Relaxed structures: P3121 AlPO4(10-10) on Pna21 MgSiN2(010)

1 cell of AlPO4(10-10) on 2 of MgSiN2(010), with [1-210] along [001]; the film is strained by +1.7% and −3.3% in the plane and +0.3% along its normal. The learned potential PET-MAD placed the film on the substrate, for up to three pairs of terminations. DFT then relaxed up to 6 Å on each side of the interface, with the rest of the substrate held and the rest of the film rigid, and the same atoms of each slab alone.

The interface (15 Al, 24 Mg, 48 N, 60 O, 15 P and 24 Si atoms), relaxed in r2SCAN+rVV10:
186
Lattice="4.9739 0 0 0 10.5218 0 0 0 56" pbc="T T F"
N 0.668 2.891 6.798
N 0.668 8.152 6.798
Mg 4.923 4.757 6.954
Mg 4.923 10.018 6.954
N 2.91 4.677 7.22
N 2.91 9.938 7.22
Si 2.206 3.144 7.278
Si 2.206 8.405 7.278
N 2.884 2.048 8.402
N 2.884 7.309 8.402
Si 2.416 0.367 8.587
Mg 4.939 2.175 8.57
Si 2.416 5.628 8.587
Mg 4.939 7.436 8.57
N 0.69 0.256 8.773
N 0.69 5.516 8.773
N 3.176 5.019 10.026
N 3.176 10.279 10.026
Mg 2.484 3.079 10.225
Si 4.907 4.893 10.205
Mg 2.484 8.339 10.225
Si 4.907 10.154 10.205
N 0.373 3.203 10.399
N 0.373 8.464 10.399
N 0.381 0.576 11.619
N 0.381 5.836 11.619
Mg 2.485 0.441 11.833
Si 4.909 2.261 11.816
Mg 2.485 5.702 11.833
Si 4.909 7.522 11.816
N 3.18 2.373 12.008
N 3.18 7.634 12.008
N 0.694 2.888 13.241
N 0.694 8.148 13.241
Si 2.422 3 13.433
Mg 4.971 4.82 13.416
Si 2.422 8.261 13.433
Mg 4.971 10.081 13.416
N 2.87 4.688 13.626
N 2.87 9.949 13.626
N 2.87 2.057 14.846
N 2.87 7.318 14.846
Si 2.422 0.37 15.039
Si 2.422 5.631 15.039
Mg 4.971 2.189 15.056
Mg 4.971 7.45 15.056
N 0.694 0.257 15.231
N 0.694 5.518 15.231
N 3.18 5.004 16.464
N 3.18 10.265 16.464
Mg 2.485 3.072 16.639
Mg 2.485 8.333 16.639
Si 4.909 4.891 16.656
Si 4.909 10.152 16.656
N 0.383 3.204 16.849
N 0.383 8.464 16.849
N 0.383 0.573 18.069
N 0.383 5.834 18.069
Mg 2.485 0.441 18.278
Si 4.909 2.261 18.261
Mg 2.485 5.702 18.278
Si 4.909 7.522 18.261
N 3.18 2.373 18.454
N 3.18 7.634 18.454
N 0.694 2.888 19.686
N 0.694 8.148 19.686
Si 2.424 3.004 19.869
Mg 0.006 4.831 19.86
Si 2.422 8.269 19.893
Mg 4.956 10.058 19.853
N 2.881 4.694 20.07
N 2.859 9.954 20.063
N 2.854 2.016 21.264
N 2.872 7.389 21.347
Mg 4.968 2.111 21.439
Si 2.397 0.317 21.498
Si 2.456 5.693 21.471
N 0.73 5.576 21.618
Mg 0.018 7.517 21.557
N 0.663 0.156 21.706
Mg 2.472 3.154 22.915
N 3.255 5.049 22.856
N 3.128 10.264 22.946
Si 0.002 4.953 23.044
N 0.436 3.25 23.173
Si 4.846 10.152 23.188
Mg 2.509 8.291 23.416
N 0.248 8.433 23.514
Si 4.662 2.278 24.346
N 0.623 5.757 24.432
N 0.318 0.732 24.462
Mg 2.374 0.792 24.668
N 3.138 2.713 24.822
Mg 2.538 5.148 24.79
Si 4.912 7.258 24.79
N 3.335 6.976 25.394
O 2.595 9.62 25.571
O 0.642 8.075 26.193
P 1.661 9.126 26.605
Al 3.182 6.778 27.16
O 1.855 5.546 27.505
O 1.089 10.238 27.508
O 2.497 8.382 27.842
O 4.525 6.345 28.253
P 0.792 5.524 28.606
O 0.31 4.123 29.029
Al 1.731 9.602 29.035
O 0.266 8.817 29.605
O 1.516 6.089 29.846
O 2.195 0.419 30.03
O 3.077 2.717 30.379
Al 4.632 3.49 30.534
O 2.979 8.321 30.606
P 2.143 1.651 30.945
P 4.481 8.652 30.903
O 0.732 2.214 31.044
Al 1.821 7.056 31.205
O 0.213 7.575 31.729
O 4.558 9.96 31.671
O 4.423 4.719 31.8
O 2.556 1.225 32.366
O 2.663 6.365 32.523
P 3.555 5.208 32.974
Al 3.567 10.467 32.972
O 2.669 4.048 33.425
O 2.559 9.186 33.579
O 4.448 5.683 34.111
O 4.535 0.54 34.281
O 0.395 2.843 34.73
O 0.592 8.221 34.72
Al 2.01 3.45 34.913
P 2.02 8.711 34.923
P 4.505 1.704 35.273
Al 4.497 6.968 35.284
O 3.078 2.197 35.478
O 2.881 7.573 35.471
O 2.048 9.877 35.911
O 1.96 4.738 36.082
O 0.069 1.225 36.616
O 0.176 6.365 36.773
P 1.068 5.208 37.223
Al 1.08 10.467 37.221
O 0.182 4.048 37.674
O 0.072 9.186 37.828
O 1.961 5.683 38.361
O 2.048 0.54 38.53
O 2.882 2.843 38.979
O 3.079 8.221 38.969
Al 4.497 3.45 39.162
P 4.507 8.711 39.172
P 2.018 1.704 39.522
Al 2.011 6.968 39.534
O 0.591 2.197 39.727
O 0.394 7.573 39.72
O 4.535 9.877 40.16
O 4.447 4.738 40.331
O 2.556 1.225 40.865
O 2.663 6.365 41.022
P 3.555 5.208 41.472
Al 3.567 10.467 41.471
O 2.669 4.048 41.924
O 2.559 9.186 42.077
O 4.449 5.693 42.609
O 4.48 0.662 42.783
O 0.266 2.993 43.236
O 0.612 8.244 43.272
Al 1.925 3.614 43.432
P 2.046 8.718 43.444
P 4.483 1.791 43.79
Al 4.537 6.941 43.852
O 2.942 7.631 44.001
O 2.946 2.132 44.141
O 2.105 9.922 44.394
O 2.112 4.862 44.558
O 0.204 1.361 45.082
Al 1.903 0.849 45.259
O 0.263 6.358 45.29
P 1.345 5.398 45.836
O 0.528 4.113 46.258
O 2.392 0.89 46.856
O 2.22 5.941 46.87
Al 0.002 3.205 47.578
O 3.315 2.979 47.748
P 2.513 1.696 48.213
O 1.077 2.255 48.464
O 3.116 0.94 49.295

The strained slab of P3121 AlPO4(10-10) alone (15 Al, 60 O and 15 P atoms), relaxed in r2SCAN+rVV10:
90
Lattice="4.9739 0 0 0 10.5218 0 0 0 38.4" pbc="T T F"
O 2.333 7.777 7.538
O 4.857 7.936 8.272
P 1.296 8.451 8.413
O 1.284 9.99 8.652
Al 3.358 7.008 8.969
O 1.966 5.637 9.144
O 2.117 8.17 9.862
O 4.588 6.259 10.076
P 0.938 5.471 10.269
Al 1.574 9.844 10.431
O 0.452 4.034 10.576
O 4.966 9.301 10.996
O 2.168 0.541 11.503
O 1.687 5.884 11.553
O 3.122 2.768 11.957
Al 4.68 3.547 12.107
O 3.012 8.449 12.275
P 4.493 8.85 12.373
P 2.168 1.721 12.517
O 0.765 2.28 12.665
Al 1.95 7.102 12.714
O 0.339 7.71 12.954
O 4.667 10.044 13.297
O 4.457 4.771 13.366
O 2.586 1.266 13.932
O 2.692 6.406 14.089
P 3.584 5.249 14.539
Al 3.597 10.508 14.538
O 2.698 4.089 14.991
O 2.589 9.227 15.144
O 4.478 5.724 15.677
O 4.564 0.581 15.847
O 0.424 2.884 16.295
O 0.621 8.262 16.285
Al 2.039 3.491 16.479
P 2.049 8.752 16.488
P 4.535 1.745 16.838
Al 4.527 7.009 16.85
O 3.108 2.238 17.044
O 2.91 7.614 17.036
O 2.078 9.918 17.477
O 1.99 4.779 17.647
O 0.099 1.266 18.181
O 0.205 6.406 18.338
P 1.097 5.249 18.788
Al 1.11 10.508 18.787
O 0.211 4.089 19.24
O 0.102 9.227 19.394
O 1.991 5.724 19.926
O 2.077 0.581 20.096
O 2.911 2.884 20.545
O 3.108 8.262 20.535
Al 4.526 3.491 20.728
P 4.536 8.752 20.738
P 2.048 1.745 21.087
Al 2.04 7.009 21.099
O 0.621 2.238 21.293
O 0.423 7.614 21.286
O 4.565 9.918 21.726
O 4.477 4.779 21.897
O 2.586 1.266 22.43
O 2.692 6.406 22.588
P 3.584 5.249 23.038
Al 3.597 10.508 23.036
O 2.698 4.089 23.489
O 2.589 9.227 23.643
O 4.479 5.734 24.174
O 4.51 0.703 24.348
O 0.295 3.034 24.801
O 0.641 8.285 24.838
Al 1.954 3.655 24.997
P 2.076 8.759 25.01
P 4.513 1.832 25.356
Al 4.567 6.982 25.417
O 2.972 7.672 25.566
O 2.975 2.173 25.707
O 2.134 9.963 25.959
O 2.142 4.903 26.123
O 0.233 1.402 26.648
Al 1.932 0.89 26.824
O 0.292 6.399 26.856
P 1.375 5.439 27.402
O 0.557 4.154 27.824
O 2.422 0.931 28.422
O 2.249 5.982 28.436
Al 0.031 3.246 29.144
O 3.345 3.02 29.313
P 2.542 1.737 29.778
O 1.107 2.296 30.03
O 3.146 0.981 30.86

The interface (15 Al, 24 Mg, 48 N, 60 O, 15 P and 24 Si atoms), relaxed in r2SCAN+rVV10:
186
Lattice="4.9739 0 0 0 10.5218 0 0 0 56" pbc="T T F"
N 2.893 2.103 6.638
N 2.893 7.364 6.638
Mg 4.916 2.171 6.795
Mg 4.916 7.432 6.795
N 0.722 0.272 7.034
N 0.722 5.533 7.034
Si 2.347 0.647 7.131
Si 2.347 5.908 7.131
N 3.202 4.99 8.262
N 3.202 10.251 8.262
Mg 2.475 3.116 8.372
Si 4.932 4.886 8.434
Mg 2.475 8.377 8.372
Si 4.932 10.147 8.434
N 0.377 3.203 8.615
N 0.377 8.464 8.615
N 0.383 0.575 9.854
N 0.383 5.836 9.854
Si 4.906 2.266 10.032
Si 4.906 7.527 10.032
Mg 2.491 0.452 10.096
Mg 2.491 5.713 10.096
N 3.179 2.385 10.225
N 3.179 7.646 10.225
N 0.697 2.888 11.459
N 0.697 8.149 11.459
Mg 4.971 4.82 11.637
Mg 4.971 10.081 11.637
Si 2.422 3 11.654
Si 2.422 8.261 11.654
N 2.87 4.688 11.847
N 2.87 9.949 11.847
N 2.87 2.057 13.067
N 2.87 7.318 13.067
Si 2.422 0.37 13.259
Mg 4.971 2.189 13.276
Si 2.422 5.631 13.259
Mg 4.971 7.45 13.276
N 0.694 0.257 13.452
N 0.694 5.518 13.452
N 3.18 5.004 14.684
N 3.18 10.265 14.684
Mg 2.485 3.072 14.86
Si 4.909 4.891 14.877
Mg 2.485 8.333 14.86
Si 4.909 10.152 14.877
N 0.383 3.204 15.069
N 0.383 8.464 15.069
N 0.383 0.573 16.289
N 0.383 5.834 16.289
Mg 2.485 0.441 16.499
Si 4.909 2.261 16.482
Mg 2.485 5.702 16.499
Si 4.909 7.522 16.482
N 3.18 2.373 16.674
N 3.18 7.634 16.674
N 0.694 2.888 17.907
N 0.694 8.148 17.907
Si 2.422 3 18.099
Mg 4.971 4.82 18.082
Si 2.422 8.261 18.099
Mg 4.971 10.081 18.082
N 2.87 4.688 18.292
N 2.87 9.949 18.292
N 2.87 2.057 19.512
N 2.87 7.318 19.512
Si 2.418 0.376 19.712
Mg 0.004 2.194 19.728
Si 2.425 5.625 19.71
Mg 4.962 7.435 19.712
N 0.687 0.253 19.91
N 0.698 5.517 19.897
N 3.192 5.016 21.131
Mg 2.455 8.346 21.247
N 3.16 10.276 21.156
Mg 2.519 3.081 21.316
Si 4.921 4.881 21.327
Si 4.893 10.159 21.335
N 0.41 3.197 21.503
N 0.352 8.46 21.505
N 0.385 5.84 22.73
N 0.37 0.544 22.772
Si 4.896 7.488 22.899
Mg 2.438 0.522 22.982
Si 0.005 2.285 22.967
Mg 2.49 5.684 22.993
N 3.252 2.352 23.111
N 3.157 7.653 23.092
Si 2.239 8.415 24.249
N 0.83 2.94 24.315
N 0.62 8.146 24.329
Si 2.509 3.205 24.425
Mg 4.797 10.029 24.513
Mg 0.028 4.826 24.604
N 2.968 4.772 24.695
N 2.743 9.874 24.894
O 3.248 2.202 25.771
O 0.387 0.695 26.08
Al 1.991 10.348 26.517
P 4.188 1.509 26.724
O 3.294 0.528 27.502
O 1.308 9.262 27.639
O 4.833 2.479 27.729
O 4.681 7.35 28.059
P 0.704 8.256 28.631
O 1.924 7.582 29.314
Al 0.303 2.537 29.361
O 1.994 2.075 29.549
O 0.093 9.165 29.802
O 0.052 4.029 30.118
O 4.255 1.268 30.446
O 4.318 6.335 30.674
Al 2.691 6.954 30.679
P 2.706 1.571 30.797
P 0.215 5.187 31.117
Al 0.304 10.236 31.075
O 1.675 5.601 31.247
O 1.972 0.332 31.291
O 2.704 2.653 31.853
O 2.791 8.181 31.955
O 4.706 4.664 32.475
O 4.599 9.804 32.632
Al 3.695 3.384 33.081
P 3.707 8.647 33.082
O 4.593 7.487 33.533
O 4.702 2.103 33.687
O 2.813 9.122 34.22
O 2.727 3.979 34.389
O 1.696 1.139 34.828
O 1.893 6.282 34.838
P 0.268 1.628 35.031
Al 0.278 6.889 35.021
P 2.756 5.143 35.381
Al 2.764 10.407 35.393
O 4.381 0.49 35.579
O 4.183 5.636 35.587
O 0.239 2.794 36.019
O 0.327 8.177 36.19
O 2.219 4.664 36.724
O 2.112 9.804 36.881
Al 1.208 3.384 37.33
P 1.22 8.647 37.331
O 2.106 7.487 37.783
O 2.216 2.103 37.936
O 0.326 9.122 38.469
O 0.24 3.979 38.639
O 4.183 1.139 39.078
O 4.38 6.282 39.087
P 2.755 1.628 39.28
Al 2.765 6.889 39.271
P 0.269 5.143 39.63
Al 0.277 10.407 39.642
O 1.894 0.49 39.828
O 1.696 5.636 39.836
O 2.726 2.794 40.269
O 2.814 8.177 40.44
O 4.706 4.664 40.973
O 4.599 9.804 41.13
Al 3.695 3.384 41.579
P 3.707 8.647 41.581
O 4.593 7.487 42.032
O 4.702 2.103 42.186
O 2.812 9.132 42.717
O 2.781 4.101 42.891
O 2.022 6.431 43.344
O 1.676 1.161 43.38
Al 0.363 7.053 43.54
P 0.241 1.635 43.553
P 2.778 5.23 43.899
Al 2.724 10.38 43.96
O 4.319 0.548 44.109
O 4.316 5.571 44.25
O 0.183 2.84 44.502
O 0.175 8.301 44.666
O 2.084 4.8 45.191
Al 0.385 4.288 45.367
O 2.025 9.797 45.399
P 0.943 8.837 45.945
O 1.76 7.552 46.367
O 4.869 4.329 46.965
O 0.068 9.38 46.979
Al 2.286 6.644 47.687
O 3.947 6.418 47.856
P 4.749 5.135 48.321
O 1.211 5.694 48.572
O 4.145 4.379 49.403
